Relaxed point defects in Sn4ZrLuGaO13 (C2/m)

Each is one defect in a periodic cell, named by the atoms that it adds and removes. Nearby atoms may have rearranged, and its site needn't be the most stable one. Unless it was free, the lattice is the bulk crystal's, which may come from another functional.

O in place of one Sn atom (Ga6Lu6O79Sn23Zr6, charge -3, atomic moments summing to 0.9 μB), loosely relaxed in r2SCAN:
120
Lattice="0 -9.6457 0 -3.5717 -4.8229 -12.3553 12.915 -4.8229 0.0532" pbc="T T T"
O 0.454 -12.863 -11.909
O 0.475 -9.651 -11.915
O 0.46 -6.438 -11.916
O 7.395 -16.092 -11.466
O 7.391 -12.866 -11.468
O 7.389 -9.655 -11.46
O -2.959 -12.888 -11.249
O -2.954 -9.645 -11.23
O -2.958 -6.437 -11.247
Ga 0.723 -14.474 -11.002
Ga 0.713 -11.256 -10.988
Ga 0.717 -8.044 -10.995
Sn 6.228 -14.477 -10.869
Sn 6.209 -11.266 -10.878
Sn 6.212 -8.045 -10.873
O 4.97 -16.079 -10.363
O 2.468 -14.476 -10.355
O 4.967 -12.875 -10.362
O 2.464 -11.262 -10.355
O 4.963 -9.653 -10.363
O 2.463 -8.043 -10.351
O -0.548 -11.253 -9.624
O -0.541 -8.049 -9.629
O -0.533 -4.837 -9.639
Lu -2.175 -12.876 -9.242
Sn 3.276 -12.868 -9.224
Lu -2.192 -9.651 -9.205
Sn 3.269 -9.654 -9.226
Lu -2.174 -6.432 -9.244
Sn 3.282 -6.435 -9.225
O 7.006 -14.474 -9.014
O 6.995 -11.256 -9.011
O 6.994 -8.045 -9.008
O 9.523 -16.102 -8.637
O 9.532 -12.847 -8.604
O 9.518 -9.655 -8.61
O 1.506 -12.863 -8.224
O 1.496 -9.661 -8.225
O 1.51 -6.437 -8.227
O 3.913 -14.474 -8.1
O 3.908 -11.258 -8.105
O 3.905 -8.046 -8.105
Zr 7.634 -9.647 -7.835
Zr 7.7 -16.037 -7.707
Zr 7.686 -12.915 -7.716
Sn 0.275 -11.266 -7.596
Sn 0.305 -8.045 -7.621
Sn 0.308 -4.832 -7.621
O -0.935 -12.89 -7.382
O -0.929 -6.436 -7.365
O -0.939 -9.642 -7.343
O 8.149 -14.473 -6.654
O 5.816 -12.855 -6.683
O 5.816 -9.65 -6.698
O 5.819 -6.442 -6.678
O 8.156 -11.229 -6.573
O 8.155 -8.075 -6.575
Sn 4.645 -11.256 -6.125
Sn 4.65 -8.042 -6.122
Sn 4.662 -4.826 -6.114
O 1.09 -8.041 -5.759
O 1.085 -11.265 -5.748
O 1.067 -4.825 -5.745
O 3.456 -12.869 -5.612
O 3.449 -9.648 -5.632
O 3.448 -6.43 -5.623
O 10.512 -12.513 -5.184
O 10.544 -6.834 -5.075
O 10.187 -9.719 -4.963
O 10.213 -13.825 -4.914
Sn 8.867 -11.204 -4.676
Sn 9.025 -7.978 -4.727
Zr 1.612 -9.652 -4.505
Zr 1.602 -6.437 -4.505
Zr 1.6 -3.22 -4.491
O 5.379 -11.238 -4.166
O 5.348 -8.04 -4.155
O 5.416 -4.827 -4.171
O 7.775 -9.579 -4.058
O 7.897 -12.751 -3.968
O 7.927 -6.567 -3.841
O -0.16 -9.641 -3.669
O -0.182 -6.444 -3.655
O -0.139 -3.214 -3.587
O 2.334 -11.255 -3.347
O 2.32 -8.039 -3.34
O 2.334 -4.837 -3.344
Lu 11.329 -6.391 -3.21
Sn 6.138 -12.857 -3.085
Lu 11.387 -12.91 -3.083
Lu 11.445 -9.635 -3.125
Sn 6.141 -6.439 -3.069
Sn 6.05 -9.633 -3.029
O 9.876 -11.258 -2.653
O 9.921 -8.1 -2.577
O 10.138 -14.469 -2.291
O 6.811 -11.217 -1.874
O 4.328 -9.651 -1.914
O 4.381 -6.439 -1.936
O 6.841 -4.806 -1.899
O 4.379 -3.212 -1.947
O 6.772 -8.091 -1.817
Sn 3.107 -11.266 -1.465
Sn 3.11 -8.036 -1.462
Sn 3.153 -4.828 -1.479
Ga 8.622 -4.839 -1.352
Ga 8.593 -11.264 -1.308
Ga 8.579 -8.043 -1.329
O 12.349 -12.843 -1.133
O 12.303 -9.674 -1.108
O 12.341 -6.464 -1.146
O 1.943 -9.652 -0.877
O 1.968 -6.422 -0.861
O 1.969 -3.238 -0.869
O 8.845 -9.66 -0.365
O 8.788 -12.854 -0.347
O 8.77 -6.456 -0.345
Sn -0.016 -3.224 -0.053
Sn -0.001 -6.439 -0.02
Sn 12.877 -4.845 -0.02

O in place of one Sn atom (Ga6Lu6O79Sn23Zr6, charge -5, atomic moments summing to 0.9 μB), loosely relaxed in r2SCAN:
120
Lattice="0 -9.6457 0 -3.5717 -4.8229 -12.3553 12.915 -4.8229 0.0532" pbc="T T T"
O 0.53 -12.847 -11.95
O 0.421 -9.654 -11.931
O 0.54 -6.454 -11.946
O 7.095 -9.636 -11.682
O 7.35 -16.04 -11.397
O 7.342 -12.855 -11.385
O -3.071 -9.502 -11.274
O -2.526 -6.748 -11.266
Ga 0.643 -14.472 -11.033
O -2.539 -12.031 -10.965
Ga 0.686 -11.263 -10.998
Ga 0.662 -8.045 -10.991
Sn 6.206 -14.457 -10.852
Sn 6.211 -11.231 -10.888
Sn 6.227 -8.037 -10.885
O 4.927 -16.071 -10.397
O 2.418 -14.473 -10.384
O 4.929 -12.864 -10.381
O 2.447 -11.254 -10.372
O 2.428 -8.059 -10.37
O 4.907 -9.639 -10.336
O -0.445 -11.273 -9.55
O 9.101 -9.622 -9.622
O -0.547 -8.098 -9.602
O -0.561 -4.84 -9.623
Lu -2.177 -9.788 -9.412
Sn 3.232 -12.873 -9.257
Lu -2.263 -6.434 -9.284
Sn 3.228 -6.437 -9.267
Lu -2.238 -12.948 -9.184
Sn 3.24 -9.653 -9.228
O 6.986 -14.493 -8.959
O 6.982 -11.292 -8.972
O 6.977 -7.999 -8.968
O 9.54 -12.957 -8.579
O 9.566 -16.094 -8.364
O 1.483 -6.45 -8.25
O 1.508 -12.894 -8.213
O 1.521 -9.653 -8.184
O 3.904 -14.485 -8.144
O 3.89 -11.277 -8.123
O 3.9 -8.026 -8.13
Zr 7.85 -9.658 -7.915
Zr 7.679 -16.083 -7.773
Zr 7.701 -12.878 -7.814
O 9.9 -9.708 -7.737
Sn 0.295 -11.266 -7.608
Sn 0.252 -8.076 -7.634
Sn 0.26 -4.85 -7.63
O -0.959 -9.679 -7.357
O -0.907 -12.864 -7.302
O -0.923 -6.475 -7.331
O 5.877 -9.655 -6.787
O 5.836 -12.899 -6.732
O 5.843 -6.414 -6.691
O 8.141 -11.301 -6.552
O 8.162 -14.457 -6.523
O 8.107 -8.052 -6.537
Sn 4.723 -11.254 -6.212
Sn 4.713 -8.056 -6.207
Sn 4.648 -4.831 -6.175
O 1.154 -11.243 -5.78
O 1.142 -8.066 -5.801
O 1.159 -4.828 -5.813
O 3.498 -12.85 -5.653
O 3.489 -6.455 -5.662
O 3.534 -9.655 -5.635
O 10.296 -12.87 -4.995
O 10.291 -9.65 -4.998
O 10.266 -6.436 -5.036
Sn 9.071 -11.261 -4.759
Sn 9.05 -8.051 -4.759
Sn 9.062 -14.466 -4.715
Zr 1.637 -6.444 -4.585
Zr 1.668 -3.218 -4.557
Zr 1.686 -9.645 -4.54
O 5.458 -11.277 -4.252
O 5.455 -8.025 -4.25
O 5.424 -4.823 -4.208
O 7.86 -12.859 -4.103
O 7.85 -9.661 -4.129
O 7.854 -6.431 -4.117
O -0.2 -3.24 -3.858
O -0.215 -6.427 -3.838
O -0.143 -9.634 -3.742
O 2.358 -11.261 -3.393
O 2.364 -8.023 -3.408
O 2.388 -4.84 -3.45
Sn 6.113 -12.865 -3.088
Sn 6.088 -9.649 -3.14
Lu 11.513 -9.645 -3.07
Sn 6.115 -6.429 -3.095
Lu 11.524 -6.429 -3.12
Lu 11.534 -12.871 -2.999
O 9.853 -8.054 -2.771
O 9.891 -14.473 -2.708
O 9.869 -11.244 -2.743
O 6.879 -11.236 -1.989
O 4.416 -9.648 -2.021
O 6.886 -8.055 -2
O 4.419 -6.434 -1.965
O 6.933 -4.824 -1.978
O 4.411 -3.203 -1.963
Sn 3.106 -8.04 -1.479
Sn 3.147 -4.817 -1.539
Sn 3.083 -11.228 -1.448
Ga 8.634 -11.235 -1.364
Ga 8.644 -8.041 -1.372
Ga 8.716 -4.821 -1.264
O 12.03 -6.692 -1.21
O 12.186 -12.546 -1.135
O 12.297 -9.594 -1.138
O 1.958 -3.246 -1.09
O 1.973 -6.386 -1.05
O 2.093 -9.616 -0.853
O 8.767 -12.809 -0.409
O 8.873 -9.636 -0.429
O 8.745 -6.474 -0.403
Sn -0.003 -3.096 -0.057
Sn 0.009 -6.357 -0.029

Lu in place of one O atom (Ga6Lu7O77Sn24Zr6, charge +3), loosely relaxed in r2SCAN:
120
Lattice="0 -9.6457 0 -3.5717 -4.8229 -12.3553 12.915 -4.8229 0.0532" pbc="T T T"
Sn -3.498 -4.823 -12.225
O 0.477 -9.646 -11.976
O 0.495 -12.877 -11.949
O 0.495 -6.416 -11.949
O 7.443 -16.07 -11.453
O 7.443 -12.867 -11.453
O 7.459 -9.646 -11.399
O -2.919 -12.815 -11.153
O -2.971 -9.647 -11.231
O -2.92 -6.478 -11.153
Ga 0.789 -11.255 -11.085
Ga 0.789 -8.038 -11.084
Ga 0.74 -14.469 -10.997
Sn 6.275 -14.468 -10.865
Sn 6.293 -11.265 -10.856
Sn 6.293 -8.026 -10.856
O 5.043 -16.074 -10.386
O 2.5 -14.469 -10.373
O 5.042 -12.863 -10.386
O 2.521 -11.266 -10.398
O 5.05 -9.646 -10.425
O 2.521 -8.026 -10.398
O -0.487 -11.254 -9.701
O -0.486 -8.038 -9.699
O -0.512 -4.823 -9.606
Lu -2.066 -9.646 -9.38
Sn 3.328 -12.868 -9.273
Sn 3.366 -9.646 -9.303
Sn 3.328 -6.424 -9.273
Lu -2.142 -12.847 -9.148
Lu -2.143 -6.443 -9.147
O 7.11 -14.468 -8.983
O 7.089 -11.276 -8.966
O 7.089 -8.015 -8.967
O 9.545 -9.645 -8.576
O 9.662 -15.986 -8.442
O 9.662 -12.951 -8.443
O 1.619 -9.645 -8.291
O 1.585 -12.872 -8.2
O 3.975 -11.256 -8.154
O 3.975 -8.036 -8.154
O 1.586 -6.419 -8.2
O 3.973 -14.469 -8.145
Zr 7.724 -16.06 -7.761
Zr 7.724 -12.877 -7.761
Sn 0.429 -11.257 -7.771
Zr 7.69 -9.645 -7.778
Sn 0.43 -8.034 -7.769
Sn 0.331 -4.822 -7.632
O -0.862 -12.824 -7.33
O -0.861 -6.466 -7.33
O 5.864 -12.876 -6.68
O 5.853 -9.646 -6.687
O 5.864 -6.415 -6.681
O 8.207 -14.469 -6.475
O 8.265 -11.259 -6.548
O 8.265 -8.032 -6.548
Sn 4.678 -11.269 -6.184
Sn 4.678 -8.022 -6.184
Sn 4.632 -4.823 -6.167
O 0.873 -11.112 -5.713
Lu -1.233 -9.649 -5.711
O 0.874 -8.179 -5.713
O 1.034 -4.823 -5.736
O 3.413 -12.835 -5.641
O 3.444 -9.646 -5.642
O 3.414 -6.456 -5.641
O 10.277 -15.948 -4.954
O 10.279 -12.991 -4.955
O 10.282 -9.646 -4.993
Sn 9.031 -11.234 -4.698
Sn 9.031 -8.058 -4.698
Zr 1.556 -6.443 -4.552
Zr 1.556 -3.203 -4.553
Sn 8.788 -14.468 -4.546
Zr 1.786 -9.646 -4.466
O 5.368 -11.247 -4.207
O 5.368 -8.043 -4.207
O 5.42 -4.822 -4.213
O 7.796 -12.783 -4.065
O 7.821 -9.646 -4.09
O 7.795 -6.508 -4.065
O -0.38 -9.647 -3.786
O -0.282 -6.519 -3.706
O -0.282 -3.127 -3.706
O 2.185 -4.823 -3.356
O 2.243 -11.276 -3.318
O 2.242 -8.016 -3.318
Sn 6.004 -12.841 -3.073
Sn 6.043 -9.646 -3.093
Lu 11.504 -9.646 -3.115
Sn 6.004 -6.449 -3.073
Lu 11.372 -12.839 -2.841
Lu 11.371 -6.454 -2.839
O 9.831 -11.245 -2.705
O 9.83 -8.047 -2.705
O 9.763 -14.469 -2.646
O 4.292 -9.647 -2.014
O 4.299 -6.424 -1.968
O 6.836 -4.822 -1.982
O 4.299 -3.222 -1.969
O 6.811 -11.25 -1.937
O 6.811 -8.041 -1.938
Sn 3.056 -4.823 -1.489
Sn 3.095 -11.252 -1.44
Sn 3.095 -8.041 -1.44
Ga 8.561 -11.24 -1.305
Ga 8.561 -8.051 -1.305
Ga 8.53 -4.823 -1.22
O 12.317 -9.646 -1.112
O 12.353 -12.911 -1.015
O 12.353 -6.382 -1.014
O 1.928 -6.433 -0.865
O 1.928 -3.213 -0.865
O 1.94 -9.646 -0.841
O 8.919 -12.844 -0.399
O 8.892 -9.646 -0.401
O 8.919 -6.447 -0.399
Sn 0.017 -6.433 -0.005
Sn 0.018 -3.214 -0.004

Lu in place of one O atom (Ga6Lu7O77Sn24Zr6, charge +5), loosely relaxed in r2SCAN:
120
Lattice="0 -9.6457 0 -3.5717 -4.8229 -12.3553 12.915 -4.8229 0.0532" pbc="T T T"
Sn 9.316 -16.056 -12.242
Sn 9.316 -12.878 -12.241
O 0.467 -9.646 -11.865
O 0.299 -12.851 -11.768
O 0.3 -6.442 -11.77
O 7.354 -9.645 -11.467
O 7.375 -16.067 -11.438
O 7.374 -12.868 -11.439
O -3.086 -12.897 -11.193
O -3.087 -6.392 -11.192
Ga 0.756 -14.47 -10.973
O -3.071 -9.645 -11
Sn 6.229 -11.262 -10.868
Ga 0.699 -11.229 -10.927
Ga 0.699 -8.064 -10.926
Sn 6.228 -8.027 -10.87
Sn 6.244 -14.468 -10.813
O 5.036 -16.076 -10.268
O 2.486 -14.47 -10.327
O 5.036 -12.86 -10.269
O 2.467 -11.272 -10.341
O 5.026 -9.645 -10.339
O 2.468 -8.021 -10.34
O -0.574 -11.212 -9.517
O -0.574 -8.08 -9.516
O -0.476 -4.825 -9.507
Lu -2.032 -12.881 -9.422
Lu -2.034 -6.413 -9.418
Sn 3.298 -9.646 -9.265
Sn 3.283 -12.855 -9.218
Sn 3.283 -6.438 -9.217
O 7.201 -14.468 -8.952
O 7.146 -11.27 -8.983
Lu -2.255 -9.647 -8.959
O 7.145 -8.022 -8.983
O 1.482 -12.837 -8.202
O 1.551 -9.646 -8.237
O 9.797 -9.645 -8.199
O 1.482 -6.457 -8.201
O 9.745 -16.324 -8.093
O 3.884 -14.469 -8.069
O 9.746 -12.615 -8.09
O 3.925 -11.246 -8.11
O 3.925 -8.047 -8.11
Zr 7.633 -9.646 -7.801
Zr 7.56 -16.086 -7.666
Zr 7.563 -12.851 -7.663
Sn 0.4 -11.202 -7.574
Sn 0.399 -8.091 -7.573
Sn 0.437 -4.824 -7.566
O -0.922 -12.863 -7.233
O -0.878 -9.647 -7.241
O -0.924 -6.428 -7.231
O 5.815 -12.85 -6.662
O 5.86 -9.646 -6.703
O 5.814 -6.442 -6.663
O 8.248 -14.471 -6.588
O 8.21 -11.158 -6.407
O 8.21 -8.134 -6.405
Sn 10.199 -11.476 -6.286
Sn 10.2 -7.814 -6.294
Sn 4.583 -11.227 -6.144
Sn 4.583 -8.065 -6.144
Sn 4.574 -4.823 -6.094
O 1.107 -11.246 -5.705
O 1.107 -8.046 -5.705
O 1.123 -4.824 -5.709
O 3.432 -12.838 -5.606
O 3.43 -9.646 -5.568
O 3.433 -6.455 -5.605
O 10.334 -9.642 -5.221
O 10.361 -15.95 -5.067
O 10.361 -12.991 -5.066
Sn 8.883 -14.472 -4.635
Zr 1.522 -9.646 -4.42
Zr 1.64 -6.447 -4.447
Zr 1.641 -3.201 -4.448
O 5.382 -11.197 -4.202
O 5.388 -8.097 -4.202
O 5.286 -4.825 -4.162
O 7.807 -12.886 -4.075
O 7.809 -6.415 -4.073
Lu 8.563 -9.623 -3.958
O -0.279 -6.467 -3.821
O -0.279 -3.178 -3.822
O -0.287 -9.643 -3.596
O 2.275 -11.244 -3.253
O 2.276 -8.049 -3.253
O 2.262 -4.824 -3.257
Sn 6.09 -12.867 -3.118
Lu 11.33 -12.826 -3.073
Lu 11.334 -6.462 -3.074
Sn 6.091 -6.425 -3.116
Lu 11.599 -9.645 -3.005
Sn 5.642 -9.647 -2.938
O 9.801 -11.013 -2.754
O 9.818 -14.469 -2.681
O 9.808 -8.266 -2.744
O 7.027 -11.023 -2.255
O 7.031 -8.271 -2.254
O 4.369 -6.51 -1.9
O 6.759 -4.823 -1.877
O 4.368 -3.138 -1.901
O 4.221 -9.646 -1.629
Sn 3.191 -4.823 -1.428
Sn 2.969 -11.291 -1.334
Ga 8.652 -11.223 -1.286
Ga 8.653 -8.065 -1.278
Sn 2.969 -8.002 -1.334
Ga 8.526 -4.821 -1.326
O 12.253 -12.787 -1.101
O 12.255 -6.503 -1.101
O 12.346 -9.644 -1.04
O 1.82 -9.646 -0.811
O 1.922 -6.365 -0.762
O 1.922 -3.281 -0.762
O 8.843 -12.84 -0.411
O 8.841 -6.447 -0.407
O 8.824 -9.646 -0.298
Sn 12.787 -14.468 -0.047

Lu in place of one O atom (Ga6Lu7O77Sn24Zr6, charge -1), loosely relaxed in r2SCAN:
120
Lattice="0 -9.6457 0 -3.5717 -4.8229 -12.3553 12.915 -4.8229 0.0532" pbc="T T T"
Sn -3.556 -4.823 -12.328
O 0.443 -12.869 -11.908
O 0.451 -9.645 -11.909
O 0.441 -6.422 -11.907
O 7.341 -16.085 -11.493
O 7.344 -12.853 -11.488
O -2.903 -12.832 -11.24
O -2.956 -9.646 -11.227
O 7.51 -9.646 -11.248
O -2.903 -6.46 -11.24
Ga 0.707 -14.468 -10.987
Ga 0.719 -11.258 -11.009
Ga 0.719 -8.033 -11.009
Sn 6.209 -14.469 -10.827
Sn 6.271 -11.223 -10.757
Sn 6.271 -8.068 -10.757
O 4.963 -16.099 -10.401
O 2.467 -14.469 -10.375
O 4.964 -12.838 -10.398
O 2.474 -11.258 -10.378
O 2.474 -8.034 -10.378
O 5.035 -9.646 -10.212
O -0.519 -11.256 -9.622
O -0.519 -8.035 -9.623
O -0.537 -4.823 -9.609
Lu -2.131 -9.646 -9.252
Sn 3.248 -9.646 -9.258
Lu -2.147 -12.855 -9.227
Sn 3.262 -12.872 -9.238
Lu -2.146 -6.437 -9.228
Sn 3.262 -6.419 -9.238
O 7.021 -14.469 -9.004
O 6.983 -11.292 -8.926
O 6.984 -7.997 -8.927
O 9.494 -9.646 -8.755
O 9.516 -16.062 -8.717
O 9.516 -12.874 -8.717
O 3.971 -14.469 -8.156
O 1.5 -12.869 -8.224
O 1.508 -9.646 -8.223
O 1.5 -6.423 -8.224
O 3.914 -11.249 -8.143
O 3.914 -8.042 -8.143
Zr 7.696 -9.644 -7.858
Zr 7.72 -16.047 -7.798
Zr 7.719 -12.889 -7.8
Sn 0.305 -11.254 -7.61
Sn 0.305 -8.038 -7.61
Sn 0.29 -4.823 -7.59
O -0.944 -12.853 -7.337
O -0.935 -9.646 -7.339
O -0.945 -6.439 -7.337
O 8.376 -11.252 -6.773
O 8.378 -8.039 -6.773
O 8.358 -14.467 -6.657
O 5.872 -12.871 -6.722
O 5.872 -6.42 -6.723
O 5.904 -9.645 -6.621
Sn 4.636 -11.285 -6.216
Sn 4.636 -8.006 -6.216
Sn 4.693 -4.823 -6.126
O 3.412 -12.895 -5.768
O 1.113 -11.239 -5.76
O 1.112 -8.051 -5.76
O 3.412 -6.396 -5.768
O 1.034 -4.823 -5.716
O 3.513 -9.646 -5.593
O 10.259 -12.857 -4.938
Sn 8.943 -11.286 -4.85
O 10.424 -9.651 -4.875
O 10.256 -6.437 -4.936
Sn 8.937 -8.008 -4.847
Sn 9.029 -14.468 -4.719
Zr 1.596 -9.646 -4.502
Zr 1.681 -6.436 -4.54
Zr 1.68 -3.209 -4.54
O 7.69 -13.035 -4.298
O 7.688 -6.255 -4.304
O 5.185 -11.459 -4.236
O 5.186 -7.833 -4.237
O 5.261 -4.822 -4.113
O -0.219 -9.646 -3.667
O -0.115 -6.497 -3.654
O -0.117 -3.149 -3.656
O 2.326 -11.248 -3.351
Sn 5.721 -9.645 -3.421
O 2.326 -8.044 -3.351
O 2.355 -4.822 -3.362
Sn 6.127 -12.873 -3.063
Lu 11.444 -12.831 -3.054
Lu 11.614 -9.645 -3.134
Lu 11.444 -6.459 -3.053
Sn 6.126 -6.417 -3.065
O 9.845 -14.469 -2.662
Lu 8.38 -9.647 -2.734
O 10.049 -11.182 -2.305
O 10.051 -8.11 -2.305
O 4.277 -9.646 -1.951
O 7.202 -11.485 -1.909
O 7.2 -7.804 -1.911
O 4.399 -6.458 -1.882
O 6.834 -4.823 -1.899
O 4.399 -3.188 -1.881
Sn 3.163 -4.823 -1.483
Sn 3.084 -11.261 -1.45
Sn 3.085 -8.031 -1.45
Ga 8.573 -4.823 -1.339
O 12.274 -12.887 -1.053
O 12.354 -9.646 -1.085
O 12.273 -6.405 -1.052
Ga 8.798 -11.46 -0.945
O 1.914 -9.646 -0.87
Ga 8.797 -7.829 -0.95
O 1.948 -6.412 -0.897
O 1.948 -3.234 -0.897
O 8.766 -9.643 -0.307
O 8.916 -13.071 -0.192
O 8.916 -6.221 -0.191
Sn 0.003 -6.429 -0.023
Sn 0.003 -3.218 -0.023

Lu in place of one O atom (Ga6Lu7O77Sn24Zr6, charge +4, atomic moments summing to 0.6 μB), loosely relaxed in r2SCAN:
120
Lattice="0 -9.6457 0 -3.5717 -4.8229 -12.3553 12.915 -4.8229 0.0532" pbc="T T T"
Sn -3.489 -4.823 -12.227
O 0.445 -9.647 -11.956
O 0.47 -12.873 -11.922
O 0.47 -6.421 -11.922
O 7.453 -16.075 -11.46
O 7.453 -12.862 -11.46
O 7.469 -9.646 -11.399
O -2.97 -9.647 -11.255
O -2.906 -12.809 -11.157
O -2.907 -6.484 -11.157
Ga 0.769 -11.251 -11.072
Ga 0.769 -8.042 -11.072
Ga 0.748 -14.47 -10.982
Sn 6.295 -14.469 -10.879
Sn 6.303 -11.26 -10.864
Sn 6.303 -8.032 -10.864
O 5.056 -16.079 -10.402
O 2.523 -14.469 -10.399
O 5.056 -12.859 -10.402
O 5.047 -9.646 -10.414
O 2.487 -11.256 -10.349
O 2.487 -8.036 -10.349
O -0.462 -11.223 -9.627
O -0.462 -8.069 -9.627
O -0.509 -4.822 -9.585
Lu -2.104 -9.646 -9.409
Sn 3.363 -12.88 -9.289
Sn 3.358 -9.646 -9.288
Sn 3.363 -6.412 -9.289
Lu -2.153 -12.845 -9.147
Lu -2.153 -6.445 -9.147
O 7.116 -14.468 -8.993
O 7.091 -11.275 -8.97
O 7.091 -8.016 -8.971
O 9.557 -9.645 -8.552
O 9.67 -15.981 -8.427
O 9.671 -12.956 -8.428
O 4.021 -14.469 -8.165
O 1.633 -12.95 -8.202
O 1.565 -9.646 -8.23
O 1.633 -6.342 -8.201
O 3.93 -11.253 -8.137
O 3.93 -8.039 -8.136
Zr 7.714 -16.06 -7.76
Zr 7.715 -12.877 -7.76
Sn 0.54 -11.347 -7.784
Zr 7.682 -9.645 -7.776
Sn 0.539 -7.945 -7.784
Sn 0.31 -4.822 -7.616
O -0.841 -12.794 -7.331
O -0.84 -6.496 -7.33
O 5.854 -12.871 -6.684
O 5.839 -9.646 -6.693
O 5.854 -6.42 -6.684
O 8.26 -11.26 -6.551
O 8.26 -8.031 -6.551
O 8.196 -14.469 -6.48
Sn 4.673 -11.268 -6.171
Sn 4.674 -8.022 -6.171
Sn 4.626 -4.822 -6.167
O 0.831 -11.091 -5.758
O 0.831 -8.2 -5.758
Lu -1.23 -9.648 -5.722
O 1.013 -4.822 -5.729
O 3.397 -12.833 -5.649
O 3.427 -9.645 -5.643
O 3.397 -6.457 -5.649
O 10.282 -15.943 -4.961
O 10.283 -12.995 -4.962
O 10.28 -9.646 -5.005
Sn 9.028 -11.234 -4.701
Sn 9.028 -8.057 -4.701
Sn 8.79 -14.468 -4.555
Zr 1.782 -9.646 -4.457
Zr 1.552 -6.435 -4.538
Zr 1.552 -3.21 -4.537
O 5.359 -11.246 -4.2
O 5.358 -8.044 -4.199
O 5.408 -4.822 -4.213
O 7.795 -12.785 -4.071
O 7.817 -9.645 -4.098
O 7.794 -6.506 -4.071
O -0.386 -9.647 -3.804
O -0.284 -6.524 -3.713
O -0.284 -3.121 -3.712
O 2.181 -4.823 -3.362
O 2.237 -11.272 -3.333
O 2.236 -8.019 -3.333
Sn 6.005 -12.842 -3.074
Sn 6.048 -9.645 -3.088
Lu 11.497 -9.646 -3.124
Sn 6.006 -6.448 -3.073
Lu 11.36 -12.84 -2.84
Lu 11.358 -6.452 -2.838
O 9.76 -14.468 -2.652
O 9.83 -11.243 -2.711
O 9.83 -8.049 -2.711
O 4.295 -9.646 -2.003
O 4.298 -6.425 -1.963
O 6.832 -4.822 -1.983
O 4.298 -3.221 -1.963
O 6.813 -11.251 -1.938
O 6.813 -8.04 -1.938
Sn 3.058 -4.823 -1.49
Sn 3.098 -11.251 -1.439
Sn 3.098 -8.042 -1.44
Ga 8.563 -11.241 -1.306
Ga 8.563 -8.05 -1.307
Ga 8.529 -4.823 -1.226
O 12.319 -9.646 -1.126
O 12.36 -12.918 -1.023
O 12.36 -6.375 -1.022
O 1.942 -9.646 -0.851
O 1.927 -6.435 -0.879
O 1.927 -3.212 -0.879
O 8.924 -12.847 -0.402
O 8.901 -9.646 -0.405
O 8.924 -6.445 -0.402
Sn 0.015 -6.436 -0.024
Sn 0.015 -3.211 -0.023
